Relaxed structures: Fm-3m NaI(100) on P4/nmm NaMgAs(001)

1 cell of NaI(100) on 1 of NaMgAs(001), with [01-1] along [100]; the film is strained by −3.2% and −3.2% in the plane and +1.7% along its normal. The learned potential PET-MAD placed the film on the substrate, for up to three pairs of terminations. DFT then relaxed up to 6 Å on each side of the interface, with the rest of the substrate held and the rest of the film rigid, and the same atoms of each slab alone.

The interface (6 As, 6 I, 6 Mg and 12 Na atoms), relaxed in r2SCAN+rVV10:
30
Lattice="4.3654 0 0 0 4.3654 0 0 0 51.2" pbc="T T F"
Na 4.359 2.186 6.572
As 2.172 0.003 7.493
Mg 2.173 2.184 9.052
Mg 4.353 4.365 9.05
As 4.358 2.185 10.58
Na 2.183 0 11.595
Na 0 2.183 13.504
As 2.183 0 14.549
Mg 0 0 16.091
Mg 2.183 2.183 16.091
As 0 2.183 17.634
Na 2.183 0 18.679
Na 0 2.183 20.588
As 2.182 0.003 21.622
Mg 4.364 0.002 23.167
Mg 2.182 2.185 23.167
As 4.364 2.185 24.737
Na 2.182 0.003 25.62
Na 4.359 2.19 28.104
I 2.175 0.008 28.563
I 4.356 2.191 31.652
Na 2.173 0.008 31.794
I 2.17 0.014 34.949
Na 4.353 2.197 34.949
Na 2.17 0.014 38.192
I 4.353 2.197 38.192
I 2.172 0.013 41.385
Na 4.358 2.197 41.463
Na 2.178 0.015 44.507
I 4.36 2.197 44.723

The strained slab of Fm-3m NaI(100) alone (6 I and 6 Na atoms), relaxed in r2SCAN+rVV10:
12
Lattice="4.3654 0 0 0 4.3654 0 0 0 30.24" pbc="T T F"
I 2.16 0.004 6.968
Na 4.342 2.189 7.176
Na 2.167 0.016 10.205
I 4.348 2.199 10.3
I 2.165 0.021 13.498
Na 4.347 2.203 13.498
Na 2.165 0.021 16.741
I 4.347 2.203 16.741
I 2.167 0.019 19.934
Na 4.352 2.203 20.012
Na 2.173 0.022 23.056
I 4.355 2.204 23.272
